Relaxed structures: Ge/Cd0.625Mg0.375S on ZnSe0.75Te0.25(110)

Each layer is strained to the substrate's lattice, and an alloy is one quasirandom cell.

Bulk Ge, strained in its (110) plane (Ge), relaxed in r2SCAN+rVV10:
{"group": "Imma", "cell": {"a": 3.966, "b": 4.071, "c": 5.757}, "sites": [["Ge", "4e", 0, 0.25, 0.1234]]}

Bulk Cd0.625Mg0.375S, strained in its (110) plane (Cd0.625Mg0.375S), relaxed in r2SCAN+rVV10:
{"group": "Pm", "cell": {"a": 8.209, "b": 8.142, "c": 11.514, "beta": 90.0}, "sites": [["Cd", "1a", 0.373, 0, 0.0037], ["Cd", "1a", 0.8762, 0, 0.0032], ["Cd", "1a", 0.8791, 0, 0.4953], ["Cd", "1b", 0.8774, 0.5, 0.0017], ["Cd", "2c", 0.1268, 0.2524, 0.7461], ["Cd", "2c", 0.6217, 0.2526, 0.2509], ["Cd", "2c", 0.6234, 0.252, 0.7466], ["Mg", "1a", 0.3728, 0, 0.4984], ["Mg", "1b", 0.3716, 0.5, 0.498], ["Mg", "1b", 0.375, 0.5, 0.0011], ["Mg", "1b", 0.8759, 0.5, 0.4955], ["Mg", "2c", 0.1277, 0.2531, 0.2542], ["S", "1a", 0.1245, 0, 0.8732], ["S", "1a", 0.1347, 0, 0.3699], ["S", "1a", 0.6172, 0, 0.3786], ["S", "1a", 0.6247, 0, 0.8759], ["S", "1b", 0.1249, 0.5, 0.3766], ["S", "1b", 0.1332, 0.5, 0.8784], ["S", "1b", 0.6192, 0.5, 0.8804], ["S", "1b", 0.6231, 0.5, 0.3844], ["S", "2c", 0.3667, 0.2586, 0.1267], ["S", "2c", 0.3748, 0.2501, 0.6152], ["S", "2c", 0.8753, 0.2575, 0.6195], ["S", "2c", 0.8824, 0.2505, 0.1334]]}

A superlattice of the two layers (20 Cd, 64 Ge, 12 Mg and 32 S atoms), relaxed in r2SCAN:
128
Lattice="8.1416 0 0 0 11.514 0 0 0 32.2805" pbc="T T T"
Ge 2.031 10.195 0.883
Ge 6.111 10.195 0.883
Ge 2.039 4.51 0.987
Ge 6.103 4.51 0.987
Ge 0 0.082 1.071
Ge 4.071 0.073 1.052
Ge 0 5.899 1.08
Ge 4.071 5.902 1.088
Ge 0 1.718 2.929
Ge 4.071 1.715 2.913
Ge 2.036 3.136 3.003
Ge 6.106 3.136 3.003
Ge 0 7.507 2.957
Ge 4.071 7.512 2.961
Ge 2.034 8.923 2.974
Ge 6.108 8.923 2.974
Ge 0 0.257 4.923
Ge 4.071 0.255 4.911
Ge 0 6.001 4.92
Ge 4.071 6.004 4.924
Ge 2.037 4.582 4.98
Ge 6.105 4.582 4.98
Ge 2.035 10.349 4.967
Ge 6.107 10.349 4.967
Ge 0 1.713 6.911
Ge 4.071 1.71 6.904
Ge 0 7.468 6.904
Ge 4.071 7.467 6.912
Ge 2.036 8.891 6.946
Ge 6.106 8.891 6.946
Ge 2.037 3.132 6.959
Ge 6.105 3.132 6.959
Ge 0 0.253 8.889
Ge 4.071 0.252 8.885
Ge 2.036 4.592 8.938
Ge 6.106 4.592 8.938
Ge 0 6.013 8.889
Ge 4.071 6.015 8.902
Ge 2.035 10.345 8.933
Ge 6.107 10.345 8.933
Ge 0 1.706 10.869
Ge 4.071 1.71 10.863
Ge 2.035 3.129 10.923
Ge 6.107 3.129 10.923
Ge 0 7.47 10.865
Ge 4.071 7.473 10.882
Ge 2.034 8.891 10.925
Ge 6.107 8.891 10.925
Ge 4.071 0.266 12.841
Ge 0 6.027 12.844
Ge 0 0.266 12.853
Ge 2.043 4.626 12.892
Ge 6.099 4.626 12.892
Ge 4.071 6.05 12.877
Ge 2.038 10.365 12.913
Ge 6.103 10.365 12.913
Ge 2.043 3.021 14.768
Ge 6.099 3.021 14.768
Ge 2.065 8.746 14.786
Ge 6.076 8.746 14.786
Ge 0 1.644 14.869
Ge 4.071 1.627 14.865
Ge 0 7.401 14.859
Ge 4.071 7.315 14.976
S 2.064 4.134 16.843
S 6.077 4.134 16.843
Cd 0 5.737 16.8
Cd 0 11.467 16.789
Cd 4.071 11.486 16.822
Mg 4.071 5.571 16.935
S 2.038 9.865 16.854
S 6.103 9.865 16.854
Cd 2.051 8.354 18.929
Cd 6.09 8.354 18.929
S 0 1.17 19.037
Cd 2.045 2.639 18.956
Cd 6.096 2.639 18.956
S 4.071 6.822 19.009
S 4.071 1.133 19.105
S 0 6.892 19.075
S 2.038 4.185 20.983
S 6.103 4.185 20.983
S 2.108 9.767 21.049
S 6.034 9.767 21.049
Mg 0 5.518 21.065
Mg 4.071 5.528 21.069
Cd 0 11.18 21.066
Mg 4.071 11.208 21.056
S 4.071 1.126 23.018
Cd 2.056 2.655 23.004
Cd 6.086 2.655 23.004
S 0 6.989 23.013
Mg 2.053 8.324 23.019
Mg 6.088 8.324 23.019
S 0 1.193 23.085
S 4.071 6.926 23.076
S 2.038 9.72 25.017
S 6.104 9.72 25.017
S 2.099 4.112 25.076
S 6.042 4.112 25.076
Cd 0 5.538 25.109
Mg 4.071 5.534 25.094
Cd 0 11.22 25.132
Cd 4.071 11.236 25.129
Cd 2.055 2.65 27.14
Cd 6.087 2.65 27.14
Cd 2.06 8.341 27.127
Cd 6.082 8.341 27.126
S 0 1.166 27.198
S 4.071 6.807 27.173
S 4.071 1.108 27.254
S 0 6.884 27.263
S 2.038 4.168 29.164
S 6.104 4.168 29.164
Mg 4.071 5.493 29.228
S 2.104 9.796 29.2
S 6.038 9.796 29.2
Mg 0 5.482 29.251
Cd 0 11.212 29.274
Mg 4.071 11.228 29.256
S 4.071 1.191 31.244
S 0 7.014 31.247
S 4.071 7.003 31.247
Mg 2.04 8.445 31.214
Mg 6.101 8.445 31.214
S 0 1.249 31.308
Cd 2.059 2.82 31.343
Cd 6.083 2.82 31.343
